Relaxed structures: amorphous SiO2/HfO2 with an oxide layer of 75% La and 25% Be

Each slab has the added oxide between SiO2 below and HfO2 above. Learned potentials melted, quenched and relaxed it. DFT then relaxed only its middle, for up to 12 steps.

A slab (Be2Hf24La6O107Si24), relaxed in r2SCAN:
163
Lattice="10.5 0 0 0 10.5 0 0 0 29" pbc="T T F"
O 7.371 4.934 5.338
O 4.651 5.591 5.31
O 2.756 3.813 5.546
O 6.246 7.569 5.524
O 1.428 1.684 5.585
O 9.384 2.866 5.58
O 9.777 0.232 5.849
Si 6.162 5.963 5.827
O 4.251 1.66 6.012
Si 3.29 5.213 6.128
O 2.093 6.323 6.141
Si 10.389 1.69 6.153
Si 2.782 2.344 6.234
O 6.855 2.518 6.189
Si 8.045 3.649 6.166
O 6.211 10.37 6.15
O 8.3 8.687 6.298
O 0.492 8.458 6.488
Si 6.706 8.83 6.47
Si 5.757 1.38 6.625
Si 9.676 9.382 6.733
Si 1.117 7.121 7.179
O 6.214 5.723 7.432
O 8.59 4.231 7.606
O 3.717 4.89 7.659
O 10.267 6.33 7.665
O 10.495 1.789 7.785
O 2.528 2.356 7.852
O 6.161 8.542 7.967
O 5.701 1.542 8.238
O 9.468 9.701 8.304
Si 9.78 4.975 8.431
O 0.676 4.146 8.47
Si 5.046 5.304 8.464
O 2.06 7.514 8.45
Si 1.121 2.605 8.626
O 2.467 0.052 9.053
O 5.418 3.965 9.333
Si 5.304 8.132 9.328
Si 2.264 8.921 9.306
O 4.959 6.554 9.44
Si 5.59 2.358 9.608
O 3.84 8.739 9.686
O 9.372 5.507 9.889
Si 9.845 9.739 9.9
O 1.538 2.167 10.13
O 0.843 9.034 10.093
O 9.57 0.769 10.294
O 4.178 1.813 10.329
Si 2.745 1.004 10.362
O 6.701 2.058 10.711
O 6.114 8.525 10.671
O 9.003 8.809 10.968
O 0.876 4.439 11.258
Si 9.845 5.003 11.377
Be 1.202 2.964 11.544
O 8.793 3.85 11.688
O 2.512 0.414 11.826
Hf 8.687 1.862 11.751
Si 5.812 8.206 12.22
O 0.193 2.105 12.437
O 2.552 2.994 12.436
Si 8.735 9.117 12.545
O 10.117 6.053 12.565
O 5.501 6.643 12.55
O 8.705 0.168 12.847
La 4.897 2.568 12.777
O 4.589 9.077 12.894
O 7.202 8.564 12.975
O 7.235 2.308 13.263
La 1.878 5.062 13.405
Hf 1.761 1.401 13.564
O 9.575 8.327 13.685
O 4.305 4.674 13.865
Be 9.997 6.789 13.917
Si 5.028 6.106 14.044
O 3.666 1.521 14.392
O 3.775 7.135 14.422
Si 3.939 8.766 14.381
Si 7.293 2.102 14.841
O 2.538 9.419 14.835
O 0.937 6.604 14.873
O 0.365 0.652 14.994
O 1.451 3.059 14.959
O 9.057 6.128 15.085
O 6.201 6.25 15.115
O 6.967 0.536 15.155
La 7.826 8.015 15.39
O 5.151 9.169 15.407
O 8.644 2.713 15.505
O 6.025 2.928 15.452
Hf 10.494 2.285 16.238
Si 5.958 10.352 16.211
Hf 1.139 9.773 16.278
La 3.773 2.704 16.444
Hf 0.007 6.186 16.562
O 9.965 8.711 16.747
La 7.199 4.58 16.761
O 4.963 0.709 17.134
O 1.569 1.138 17.134
O 0.365 4.224 17.12
O 6.963 9.495 17.163
O 8.697 6.31 17.528
O 9.391 0.997 17.65
O 4.996 4.908 17.63
O 1.542 6.38 18
O 1.793 9.359 18.185
O 7.942 3.391 18.545
O 2.7 2.86 18.646
Hf 9.039 9.568 18.631
Hf 1.387 4.372 19.024
O 4.009 7.752 19.033
La 5.399 9.761 19.132
Hf 1.724 1.105 19.235
Hf 4.895 5.964 19.252
O 7.623 8.285 19.272
Hf 8.848 1.984 19.414
Hf 1.817 7.753 19.369
O 10.249 8.051 19.404
O 0.282 2.723 19.468
Hf 8.656 6.599 19.506
O 7.49 0.37 19.662
O 3.366 0.205 19.937
O 10.377 0.195 19.885
O 3.147 5.32 19.918
O 10.386 5.428 19.942
O 6.85 5.663 19.858
O 5.184 1.56 21.548
O 8.693 1.563 21.546
O 8.691 6.813 21.548
O 1.689 1.561 21.554
O 1.69 6.81 21.551
O 5.187 6.811 21.551
O 1.688 4.288 21.744
O 5.185 4.289 21.74
O 8.687 4.291 21.741
O 1.69 9.536 21.742
O 5.186 9.539 21.746
O 8.69 9.543 21.742
Hf 3.437 0.157 22.04
Hf 6.938 0.156 22.033
Hf 10.441 0.159 22.035
Hf 3.436 5.408 22.035
Hf 6.936 5.408 22.034
Hf 10.437 5.407 22.034
Hf 1.687 2.823 23.136
Hf 5.186 2.822 23.129
Hf 8.687 2.821 23.129
Hf 1.688 8.072 23.134
Hf 5.187 8.071 23.134
Hf 8.689 8.074 23.131
O 3.439 1.534 23.508
O 6.939 1.532 23.499
O 10.438 1.533 23.506
O 3.437 6.783 23.506
O 6.939 6.783 23.503
O 10.438 6.784 23.502
O 3.437 3.975 23.562
O 6.934 3.972 23.555
O 10.435 3.974 23.559
O 3.436 9.224 23.566
O 6.938 9.224 23.559
O 10.438 9.226 23.56

A slab (Be2Hf24La6O107Si24), relaxed in r2SCAN:
163
Lattice="10.5 0 0 0 10.5 0 0 0 29" pbc="T T F"
O 0.847 8.879 5.116
O 0.932 1.259 5.332
O 0.265 6.257 5.443
O 2.784 7.264 5.459
Si 1.23 7.497 5.886
O 1.045 3.868 6.037
Si 0.783 10.255 5.967
O 8.918 4.305 6.105
O 5.348 8.243 6.069
O 4.71 5.647 6.196
Si 4.135 7.156 6.315
Si 10.377 4.962 6.35
Si 1.398 2.364 6.461
O 9.794 10.191 6.564
O 8.168 1.87 6.687
O 2.973 2.084 6.763
O 4.761 0.127 6.853
O 6.418 3.913 6.883
O 2.071 10.156 6.986
Si 7.937 3.423 7.06
Si 5.804 9.42 7.137
O 7.31 9.97 7.068
Si 8.584 0.428 7.311
Si 3.33 0.616 7.392
Si 5.347 4.935 7.512
O 1.03 7.616 7.516
O 0.608 2.029 7.842
O 10.328 5.417 7.912
O 3.703 7.353 7.874
O 4.253 4.157 8.421
O 5.888 6.121 8.534
O 8.192 3.64 8.634
O 5.713 8.797 8.64
Si 0.256 6.779 8.681
O 9.165 0.664 8.832
Si 4.938 7.411 8.931
O 3.46 0.611 8.999
Si 0.151 1.222 9.192
O 9.411 7.37 9.37
O 5.814 2.103 9.558
O 1.093 0.065 9.701
Si 7.045 3.198 9.814
O 1.391 6.655 9.83
Si 4.321 1.477 10.113
Si 4.715 4.992 10.061
O 6.257 4.513 10.347
O 4.429 6.67 10.288
O 10.397 2.255 10.433
O 3.099 2.55 10.37
Si 9.371 7.609 10.993
O 7.863 2.727 11.134
O 4.574 0.635 11.44
O 1.491 4.537 11.354
Si 1.187 6.108 11.356
O 10.333 8.825 11.35
La 1.981 9.482 11.364
O 4.033 4.519 11.477
Si 9.322 2.187 11.613
Si 2.724 3.52 11.605
O 7.865 7.679 11.595
O 10.064 6.253 11.693
O 8.89 0.683 12.133
O 1.927 7.089 12.38
O 9.942 3.03 12.846
O 2.383 2.697 12.922
Si 7.556 8.237 13.121
O 6.535 9.437 13.127
O 0.722 0.087 13.225
La 6.297 1.127 13.236
Si 9.612 10.324 13.343
O 9.097 8.774 13.579
O 5.011 3.012 14.077
O 7.111 7.093 14.145
O 7.776 2.97 14.239
La 6.313 4.873 14.183
Si 9.318 3.424 14.329
Hf 1.572 1.681 14.441
La 0.333 6.864 14.367
O 8.999 0.524 14.671
O 9.287 5.007 14.682
O 3.289 0.704 14.798
O 10.466 2.813 15.325
O 2.185 7.817 15.51
O 4.751 6.059 15.573
O 5.862 0.821 15.663
O 1.44 5.237 15.69
Hf 4.406 2.26 15.793
O 0.868 0.293 15.925
O 2.449 2.812 15.955
O 9.218 7.133 16.091
Be 9.015 5.532 16.255
Hf 2.98 6.227 16.423
O 7.428 5.154 16.482
Hf 9.495 0.293 16.591
La 6.608 7.496 16.611
La 2.725 9.738 16.556
O 7.729 9.757 16.945
O 5.754 3.239 17.007
Hf 1.035 3.631 17.2
Be 9.256 7.81 17.435
Hf 6.145 0.377 17.597
O 9.95 4.987 17.552
O 4.139 1.21 17.663
O 9.734 1.944 17.672
Si 6.596 4.411 17.701
O 10.193 9.056 17.671
O 5.125 9.132 17.782
O 2.603 4.853 18.007
O 5.565 5.574 18.213
O 3.198 7.323 18.198
O 8.252 7.109 18.408
O 1.818 2.439 18.701
O 7.224 1.31 18.932
O 7.656 4.072 18.907
O 2.155 9.659 19.107
Hf 3.937 5.551 19.371
Hf 9.153 5.551 19.352
Hf 3.516 1.964 19.46
Hf 8.899 2.12 19.486
Hf 3.994 8.879 19.478
Hf 0.321 9.103 19.532
O 4.489 3.66 19.91
O 4.67 0.24 20.004
O 10.006 0.342 19.998
O 10.016 3.783 20.027
O 10.409 7.172 19.994
O 4.859 7.225 20.113
O 3.549 2.004 21.645
O 8.796 2.002 21.642
O 3.544 5.495 21.647
O 8.793 5.495 21.649
O 3.547 8.994 21.648
O 8.796 8.992 21.647
O 0.821 1.998 21.842
O 6.073 1.997 21.837
O 6.07 5.496 21.844
O 0.821 8.995 21.845
O 6.071 8.995 21.842
O 0.819 5.497 21.851
Hf 4.959 0.247 22.131
Hf 10.209 0.247 22.129
Hf 4.956 3.746 22.13
Hf 10.206 3.746 22.134
Hf 4.956 7.244 22.131
Hf 10.207 7.246 22.137
Hf 2.294 1.997 23.229
Hf 7.543 1.997 23.226
Hf 2.292 5.495 23.234
Hf 7.541 5.495 23.232
Hf 2.292 8.995 23.232
Hf 7.542 8.995 23.23
O 3.587 0.248 23.601
O 8.835 0.249 23.596
O 3.584 3.746 23.604
O 8.835 3.745 23.606
O 3.584 7.245 23.602
O 8.834 7.246 23.607
O 1.146 0.247 23.655
O 6.396 0.248 23.655
O 1.144 3.745 23.661
O 6.394 3.745 23.655
O 1.144 7.248 23.665
O 6.393 7.247 23.658
